Relaxed structures from a DFT study of Al substituting for Ru at the asymmetric 35.4° grain boundary (1 -4 1)/(-11 -4 5) (Σ27) in CsCl-type RuAl

They can include metastable forms and reference structures, such as a clean host or a free molecule. Learned potentials proposed many of the starting structures, and made any amorphous part.

A form of the boundary (Al149Ru117), relaxed in r2SCAN:
266
Lattice="9.8936 0 0.0017 -4.4971 11.4477 0.0025 -4.6589 1.6659 32.184" pbc="T T T"
Al 0 0 0
Ru 4.947 0 0
Al 1.791 3.806 0.016
Ru 6.742 3.804 0.007
Al -0.902 2.746 0.725
Ru 4.042 2.747 0.699
Al 0.92 6.559 0.671
Ru 5.842 6.585 0.7
Ru -2.26 10.39 0.697
Al 2.705 10.387 0.7
Ru 1.336 1.685 1.42
Al 6.287 1.694 1.417
Al -1.795 5.485 1.382
Ru 3.153 5.535 1.401
Al 0.024 9.349 1.398
Ru 4.941 9.343 1.411
Al 3.614 0.641 2.103
Ru 8.513 0.619 2.147
Ru 0.443 4.443 2.125
Al 5.378 4.43 2.101
Al -2.704 8.266 2.104
Ru 2.271 8.277 2.116
Ru -0.399 7.183 2.725
Al 2.709 3.424 2.775
Ru 7.615 3.366 2.847
Al 4.52 7.232 2.827
Al -3.628 11.036 2.842
Ru 1.395 11.037 2.84
Al -0.079 2.328 3.54
Al 1.832 6.132 3.495
Ru 6.753 6.103 3.453
Ru -1.343 9.985 3.45
Ru 4.935 2.317 3.551
Al 3.589 9.958 3.622
Ru 2.227 1.366 4.193
Al -0.926 5.054 4.219
Ru 4.027 5.064 4.199
Al 0.91 8.934 4.195
Ru -3.988 8.93 4.337
Al 7.135 1.305 4.358
Al -1.731 7.747 4.675
Ru 1.321 3.947 4.949
Al -0.02 11.667 4.865
Ru -0.518 0.259 5.019
Al 6.252 4.013 4.968
Ru 3.206 7.839 5.003
Al 5.408 6.687 5.44
Ru 0.467 6.746 5.523
Al -2.703 10.825 5.473
Al 3.634 2.999 5.624
Ru -1.41 3.003 5.787
Ru 2.12 10.69 5.889
Al 2.602 5.617 6.217
Ru -0.731 9.495 6.198
Al 0.79 1.908 6.287
Ru -2.294 5.879 6.339
Al 4.43 9.701 6.372
Ru 5.692 1.891 6.663
Al 1.652 8.485 6.772
Al -3.021 8.63 6.811
Al 0.057 4.763 7.002
Ru 4.854 4.769 7.087
Al 8.097 0.925 7.221
Al -0.487 11.546 7.537
Al -0.725 7.364 7.553
Al 3.951 7.364 7.568
Al 7.059 3.793 7.684
Ru 2.616 2.206 8.012
Ru 1.547 6.613 8.444
Al -3.378 6.653 8.473
Ru -4.461 9.141 8.703
Ru 0.556 9.437 8.723
Al -3.632 11.682 8.689
Al -0.199 2.714 8.934
Al 4.922 2.744 8.9
Al 3.292 4.852 8.911
Ru -1.301 5.149 9.065
Al 3.064 9.642 9.088
Al 1.689 11.83 9.097
Al -1.969 9.562 9.426
Ru 5.768 4.894 9.996
Ru -1.298 0.58 10.091
Al 4.511 7.22 10.119
Al -0.544 7.414 10.079
Al 3.443 0.786 10.298
Al 0.826 5.162 10.254
Al 7.296 2.923 10.429
Al 2.126 2.973 10.428
Ru -3.025 7.75 10.94
Al 1.866 7.836 10.984
Al -4.404 10.001 10.99
Al 0.355 10.136 11.001
Ru 3.042 5.568 11.233
Ru -0.377 3.375 11.401
Ru 5.742 1.203 11.468
Al -1.94 5.513 11.455
Al 4.527 3.5 11.634
Al 0.746 1.134 11.786
Ru -2.133 10.524 11.873
Al 2.778 10.624 11.991
Ru 4.007 8.349 12.214
Al 5.371 6.091 12.441
Ru 0.353 6.226 12.405
Al -1.068 8.318 12.488
Ru 3.032 1.817 12.677
Ru 6.712 3.869 12.739
Al -1.833 1.72 12.845
Al 1.689 4.04 12.846
Ru 1.261 8.955 13.231
Ru -4.988 10.995 13.17
Al -0.098 11.162 13.322
Al -3.607 8.81 13.382
Al 2.591 6.685 13.617
Ru -2.342 6.597 13.697
Al -0.93 4.443 13.864
Ru 3.968 4.484 13.858
Ru 0.367 2.255 14.075
Al 5.272 2.259 14.083
Al -2.728 11.556 14.268
Ru 2.185 11.577 14.282
Ru -1.428 9.383 14.647
Al 3.491 9.356 14.585
Al -0.055 7.179 14.777
Ru 4.856 7.165 14.765
Al -3.71 4.947 15.09
Ru 1.261 4.989 15.086
Al 2.62 2.771 15.19
Ru -2.333 2.776 15.251
Al -5.494 12.048 15.524
Ru -0.546 12.073 15.557
Ru -4.114 9.877 15.717
Al 0.853 9.88 15.725
Al -2.811 7.652 15.992
Ru 2.162 7.663 15.97
Ru -1.419 5.46 16.214
Al 3.554 5.471 16.192
Al -0.11 3.243 16.459
Ru 4.857 3.246 16.467
Ru 1.289 1.05 16.628
Al 6.237 1.075 16.661
Ru 3.077 10.347 16.933
Al -1.877 10.352 16.994
Ru -0.518 8.134 17.098
Al 4.453 8.176 17.094
Al 0.798 5.944 17.407
Ru -4.113 5.958 17.419
Ru 2.171 3.74 17.537
Al -2.748 3.767 17.599
Ru -1.442 1.546 17.902
Al 3.471 1.567 17.917
Al -4.529 10.864 18.101
Ru 0.376 10.868 18.109
Ru -3.225 8.639 18.327
Al 1.673 8.68 18.32
Ru 3.085 6.526 18.488
Al -1.848 6.438 18.567
Al 4.35 4.312 18.803
Al 0.841 1.96 18.862
Ru 5.732 2.128 19.014
Ru -0.518 4.168 18.953
Al -0.946 9.083 19.338
Al 2.576 11.403 19.339
Ru -5.969 9.253 19.446
Ru -2.289 11.305 19.507
Al 1.811 4.804 19.696
Al -4.628 7.032 19.743
Ru 0.39 6.897 19.779
Ru -3.264 4.774 19.971
Al -2.035 2.499 20.193
Ru 2.876 2.598 20.311
Al -0.003 11.989 20.398
Al -3.784 9.623 20.55
Al 2.683 7.609 20.73
Ru -4.999 11.92 20.716
Ru 1.12 9.748 20.784
Ru -2.299 7.555 20.951
Al 0.388 2.987 21.183
Al 5.147 3.122 21.195
Al -1.123 5.287 21.2
Ru 3.768 5.373 21.244
Al -1.382 10.15 21.757
Al -6.553 10.2 21.755
Al -0.083 7.961 21.93
Al -2.7 12.336 21.886
Al 1.287 5.709 22.105
Al -3.768 5.903 22.066
Ru 2.041 12.543 22.093
Ru -5.025 8.229 22.188
Al 2.712 3.56 22.758
Al -0.946 1.293 23.087
Al -2.321 3.481 23.096
Ru 2.044 7.973 23.119
Al -2.548 8.271 23.273
Al -4.179 10.379 23.284
Al 0.942 10.409 23.25
Al 4.375 1.441 23.496
Ru 0.187 3.685 23.462
Ru 5.204 3.982 23.481
Ru -0.804 6.51 23.74
Al 4.121 6.47 23.711
Ru -1.872 10.916 24.172
Al -6.316 9.329 24.5
Al 1.23 1.576 24.647
Al -3.208 5.758 24.616
Al 1.468 5.758 24.631
Al -7.354 12.198 24.964
Ru -4.111 8.353 25.097
Al 0.686 8.36 25.183
Al 3.764 4.492 25.373
Al -0.909 4.638 25.412
Ru -4.949 11.232 25.521
Al -3.687 3.422 25.812
Ru 3.037 7.244 25.845
Al -0.047 11.215 25.897
Ru 1.474 3.628 25.986
Al -1.859 7.506 25.967
Ru -1.377 2.433 26.295
Ru 2.153 10.12 26.397
Al -2.891 10.123 26.56
Al 3.446 2.298 26.711
Al -4.665 6.436 26.744
Ru 0.276 6.376 26.661
Ru 5.758 1.416 27.163
Ru -2.463 5.284 27.182
Al -5.509 9.109 27.217
Ru -0.578 9.175 27.236
Al 0.763 1.455 27.32
Al 2.474 5.376 27.509
Ru 4.731 4.193 27.848
Al -6.392 11.818 27.826
Al -0.167 4.188 27.99
Ru -3.284 8.059 27.985
Al 1.669 8.069 27.965
Ru -1.484 11.757 27.991
Al -2.846 3.164 28.562
Ru -4.192 10.806 28.634
Al 0.822 10.794 28.644
Ru 2.086 3.138 28.734
Ru -6.01 7.019 28.732
Al -1.089 6.99 28.689
Ru -0.652 2.086 29.344
Al 4.371 2.087 29.343
Ru -6.872 9.757 29.338
Al -3.777 5.89 29.357
Al -1.966 9.699 29.409
Ru 1.142 5.939 29.46
Ru -7.77 12.503 30.037
Ru -1.528 4.846 30.068
Al 3.447 4.857 30.081
Al -4.635 8.693 30.084
Ru 0.3 8.68 30.059
Al -2.871 12.482 30.081
Ru -4.198 3.78 30.774
Al 0.719 3.774 30.786
Ru -2.41 7.588 30.784
Al 2.538 7.638 30.802
Al -5.544 11.429 30.767
Ru -0.593 11.438 30.765
Al -1.962 2.736 31.484
Ru 3.003 2.733 31.487
Ru -5.099 6.538 31.484
Al -0.177 6.563 31.513
Ru -3.299 10.376 31.485
Al 1.645 10.377 31.459
Ru -5.999 9.319 32.177
Al -1.048 9.317 32.168
